Relaxed structures from a DFT study of these cases:
- the reaction HfCl* + F* + HCl(g) → HfCl2* + HF(g) at a top Hf atom (originally bonded to already come out onto the surface, 6.3 Å from its site, and has 6 F) on fluorinated monoclinic HfO2(-111), with 18.3 F per nm²
- the reaction HfCl2* + 2 F* → Hf vacancy + HfF2Cl2(g) at a top Hf atom (originally bonded to already come out onto the surface, 6.3 Å from its site, and has 6 F) on fluorinated monoclinic HfO2(-111), with 18.3 F per nm²
- the reaction Hf* + 4 F* → Hf vacancy + HfF4(g) at a top Hf atom (originally bonded to already come out onto the surface, 6.3 Å from its site, and has 6 F) on fluorinated monoclinic HfO2(-111), with 18.3 F per nm²
- the reaction Hf* + 4 F* + 2 HCl(g) → Hf vacancy + HfF2Cl2(g) + 2 HF(g) at a top Hf atom (originally bonded to already come out onto the surface, 6.3 Å from its site, and has 6 F) on fluorinated monoclinic HfO2(-111), with 18.3 F per nm²
- the reaction HfCl* + F* + SiCl4(g) → HfCl2* + SiFCl3(g) at a top Hf atom (originally bonded to already come out onto the surface, 6.3 Å from its site, and has 6 F) on fluorinated monoclinic HfO2(-111), with 18.3 F per nm²
- the reaction Hf* + 4 F* + 2 SiCl4(g) → Hf vacancy + HfF2Cl2(g) + 2 SiFCl3(g) at a top Hf atom (originally bonded to already come out onto the surface, 6.3 Å from its site, and has 6 F) on fluorinated monoclinic HfO2(-111), with 18.3 F per nm²
- a top Hf atom (originally bonded to already come out onto the surface, 6.3 Å from its site, and has 6 F) carrying 1 Cl (the surface has 1 F fewer) on fluorinated monoclinic HfO2(-111), with 18.3 F per nm²
- a top Hf atom (originally bonded to already come out onto the surface, 6.3 Å from its site, and has 6 F) carrying 2 Cl (the surface has 2 F fewer) on fluorinated monoclinic HfO2(-111), with 18.3 F per nm²

They can include metastable forms and reference structures, such as a clean host or a free molecule. Learned potentials proposed many of the starting structures, and made any amorphous part.

A slab (Cl2F46Hf36O48), relaxed in r2SCAN+rVV10 with the first 48 atoms held:
132
Lattice="11.8704 0 0 -4.9449 11.0328 0 0 0 30" pbc="T T F"
F 9.338 1.95 6.002
F 3.736 5.632 6
F -1.868 9.308 6
F 6.496 1.331 6.55
F 0.893 5.012 6.549
F 7.156 8.689 6.55
F 2.478 2.904 6.79
F 8.741 6.584 6.793
F 3.136 10.257 6.793
F -0.059 2.375 6.91
F 6.208 6.051 6.912
F 0.603 9.726 6.913
F 7.902 3.656 7.112
F 2.297 7.333 7.113
F -3.308 11.009 7.113
F 10.588 0.273 7.436
F 4.982 3.952 7.436
F -0.624 7.63 7.437
O 4.238 0.622 7.831
Hf 9.644 2.478 7.787
O -1.368 4.301 7.831
Hf 4.039 6.155 7.787
O 4.898 7.978 7.832
Hf -1.566 9.832 7.787
Hf 6.326 0.195 8.047
Hf 0.721 3.875 8.045
Hf 6.986 7.552 8.046
Hf 3.796 2.488 8.232
Hf -1.809 6.166 8.234
Hf 4.457 9.844 8.233
F 8.348 0.873 8.5
F 2.743 4.551 8.499
F -2.862 8.229 8.502
Hf 0.484 0.349 8.714
Hf 6.749 4.027 8.713
Hf 1.143 7.705 8.713
F 1.806 2.053 8.871
O 5.873 2.157 8.941
F 8.072 5.729 8.873
O 0.267 5.835 8.941
F 2.467 9.407 8.875
O 6.533 9.512 8.942
O -0.677 2.062 9.205
O 5.588 5.74 9.205
O -0.017 9.419 9.206
O 8.494 3.226 9.455
O 2.889 6.904 9.455
O -2.716 10.583 9.456
O 3.787 2.895 10.178
O -1.814 6.575 10.175
O 4.481 10.277 10.176
O 6.598 0.195 10.466
O 0.966 3.81 10.467
O 7.287 7.562 10.509
O 0.226 0.261 10.81
O 6.486 3.932 10.806
O 0.853 7.636 10.807
Hf 5.499 1.967 11.049
Hf -0.099 5.641 11.084
Hf 6.16 9.318 11.099
Hf -0.297 2.291 11.249
O 4.89 7.766 11.235
O 4.2 0.432 11.28
O -1.388 4.069 11.337
Hf 5.965 5.983 11.298
Hf 0.367 9.669 11.317
Hf 8.53 3.492 11.53
O 4.038 5.349 11.512
Hf 2.912 7.131 11.507
Hf -2.669 10.838 11.514
O 9.628 1.686 11.575
O -1.584 9.043 11.569
Hf 8.356 0.1 11.723
Hf 2.723 3.832 11.76
Hf -2.857 7.459 11.752
O 7.997 5.534 12.043
O 2.415 9.221 11.984
O 1.74 1.836 12.107
O 1.656 5.589 12.117
O 7.209 1.887 12.297
O -3.969 9.287 12.369
O 4.519 2.919 12.619
O -1.182 6.499 12.632
O 5.136 10.219 12.648
F -0.275 2.442 13.354
O 5.878 6.116 13.392
O 0.45 10.025 13.371
O 3.431 7.481 13.528
O 8.682 3.627 13.635
O -2.28 10.973 13.651
O 2.427 3.652 13.887
O -3.239 7.302 13.886
O 3.104 11.018 13.902
F 0.799 7.489 13.997
Hf 2.159 9.059 14.075
Hf 1.454 1.66 14.201
Hf 7.668 5.363 14.154
F 0.093 4.977 14.271
O 0.209 0.053 14.452
Hf 7.707 2.041 14.471
Hf 4.524 3.251 14.523
F 6.134 8.635 14.459
F 5.599 1.319 14.568
Hf -1.113 6.765 14.595
Hf -3.505 9.317 14.558
Hf 5.172 10.608 14.626
O 6.448 3.706 14.696
F 9.744 1.534 14.931
Hf 4.727 6.886 14.989
O -1.482 8.71 14.997
Hf -0.662 10.589 15.131
F 3.328 1.775 15.333
O 3.978 5.03 15.277
F 9.392 5.485 15.433
F 3.832 9.135 15.357
Hf 1.784 5.031 15.497
F 0.929 2.897 15.709
F 6.643 6.15 15.731
F 1.106 9.529 15.74
F 2.602 6.93 15.802
F -2.647 10.641 15.989
F 0.156 6.296 16.191
F 7.581 1.761 16.344
F 7.726 8.623 16.337
F 5.677 10.288 16.579
F 4.702 0.243 16.848
F 5.105 7.662 16.837
F 2.073 4.518 17.265
Hf 6.387 8.885 18.091
F -4.304 10.256 18.596
Cl 7.395 7.003 19.023
Cl 4.584 9.324 19.482
